Relaxed surfaces of BP (F-43m)

Miller indices refer to the conventional cell with roughly a = 4.5 Å. A slab's termination, or an adsorbate's site, needn't be the most stable one. Unless it was free, the lattice is the bulk crystal's, which may come from another functional.

A (110) slab (10 B and 10 P atoms), relaxed in r2SCAN:
20
Lattice="3.2081 0 0 0 4.5369 0 0 0 28.0764" pbc="T T F"
P 1.604 1.162 6.691
B 0 0.223 7.166
B 1.604 2.244 8.417
P 0 3.347 8.423
P 1.604 1.107 10.022
B 0 4.515 10.04
B 1.604 2.238 11.633
P 0 3.371 11.634
P 1.604 1.104 13.236
B 0 4.508 13.237
B 1.604 2.24 14.839
P 0 3.372 14.84
P 1.604 1.102 16.442
B 0 4.507 16.444
B 1.604 2.246 18.037
P 0 3.376 18.055
P 1.604 1.079 19.653
B 0 4.512 19.66
B 1.604 2.492 20.91
P 0 3.43 21.385

A (100) slab (14 B and 14 P atoms), relaxed in r2SCAN with the first 12 atoms held:
28
Lattice="3.2081 0 0 0 6.4162 0 0 0 28.385" pbc="T T F"
P 0 1.604 11.357
P 0 4.812 11.357
B 1.604 1.604 12.491
B 1.604 4.812 12.491
P 1.604 0 13.625
P 1.604 3.208 13.625
B 0 0 14.76
B 0 3.208 14.76
P 0 1.604 15.894
P 0 4.812 15.894
B 1.604 1.604 17.028
B 1.604 4.812 17.028
P 0 2.105 6.906
P 0 4.311 6.906
B 1.604 1.705 7.958
B 1.604 4.712 7.958
P 1.604 0 8.976
P 1.604 3.208 9.2
B 0 0 10.161
B 0 3.208 10.284
P 1.604 3.208 18.101
P 1.604 0 18.229
B 0 3.208 19.201
B 0 0 19.414
P 0 1.653 20.498
P 0 4.763 20.498
B 1.604 2.383 21.209
B 1.604 4.033 21.209

A (331) slab (15 B and 15 P atoms), relaxed in r2SCAN with the first 12 atoms held:
30
Lattice="3.2081 0 0 1.604 6.9919 0 0 0 28.472" pbc="T T F"
B 1.604 3.312 11.244
P 0 0 12.024
B 3.208 5.888 12.284
P 1.604 2.576 13.065
B 3.208 1.472 13.325
P 3.208 5.152 14.106
B 1.604 4.048 14.366
P 3.208 0.736 15.147
B 3.208 6.624 15.407
P 1.604 3.312 16.188
B 3.208 2.208 16.448
P 3.208 5.888 17.228
P 1.604 1.091 6.739
B 3.208 0.295 7.398
P 3.208 3.689 7.849
B 1.604 2.625 8.036
P 1.604 6.192 8.934
B 3.208 5.105 9.182
P 1.604 1.856 9.917
B 3.208 0.75 10.193
P 3.208 4.408 11.001
B 1.604 4.784 17.474
P 3.208 1.492 18.29
B 1.604 0.386 18.513
P 1.604 4.06 19.309
B 3.208 2.976 19.587
B 1.604 5.625 20.358
P 3.208 6.581 20.46
B 1.604 1.305 21.263
P 3.208 2.317 21.5

A (111) slab (6 B and 6 P atoms), relaxed in r2SCAN with the first 4 atoms held:
12
Lattice="3.2081 0 0 -1.604 2.7783 0 0 0 27.3918" pbc="T T F"
P 0 1.852 12.059
B 1.604 0.926 12.714
P 1.604 0.926 14.678
B 0 0 15.333
P 1.604 0.926 6.926
B 0 0 7.457
P 0 0 9.451
B 0 1.852 10.094
P 0 0 17.307
B 0 1.852 17.939
P 0 1.852 19.998
B 1.604 0.926 20.306

A (211) slab (30 B and 30 P atoms), relaxed in r2SCAN with the first 20 atoms held:
60
Lattice="6.4162 0 0 0 7.8582 0 0 0 26.6053" pbc="T T F"
P 1.604 0.655 11.45
P 4.812 0.655 11.45
B 1.604 2.619 11.45
B 4.812 2.619 11.45
B 0 0 12.377
B 3.208 0 12.377
P 0 5.894 12.377
P 3.208 5.894 12.377
P 1.604 3.274 13.303
P 4.812 3.274 13.303
B 1.604 5.239 13.303
B 4.812 5.239 13.303
P 0 0.655 14.229
P 3.208 0.655 14.229
B 0 2.619 14.229
B 3.208 2.619 14.229
B 1.604 0 15.155
B 4.812 0 15.155
P 1.604 5.894 15.155
P 4.812 5.894 15.155
P 3.257 5.921 6.787
P 6.367 5.921 6.787
B 3.951 7.585 7.215
B 5.673 7.585 7.215
P 4.812 3.215 7.698
B 4.812 5.139 7.688
B 1.604 5.31 7.657
P 1.604 3.371 7.906
P 3.211 0.691 8.683
P 6.413 0.691 8.683
B 3.229 2.647 8.658
B 6.395 2.647 8.658
B 1.604 0.006 9.563
P 1.604 5.899 9.578
P 4.812 5.864 9.583
B 4.812 7.848 9.638
P 3.209 3.285 10.535
P 6.415 3.285 10.535
B 0.001 5.24 10.515
B 3.207 5.24 10.515
P 0.001 3.279 16.088
P 3.208 3.279 16.088
B 3.212 5.241 16.075
B 6.412 5.241 16.075
P 1.604 0.637 16.984
B 1.604 2.593 16.985
B 4.812 2.592 16.974
P 4.812 0.646 17.052
B 0.024 0.011 17.955
B 3.185 0.011 17.955
P 3.214 5.912 17.981
P 6.411 5.912 17.981
B 4.812 5.128 18.63
B 1.604 5.234 18.658
P 4.812 3.228 18.896
P 1.604 3.409 18.934
B 0.069 2.434 19.426
B 3.139 2.434 19.426
P 0.443 0.657 19.828
P 2.765 0.657 19.828
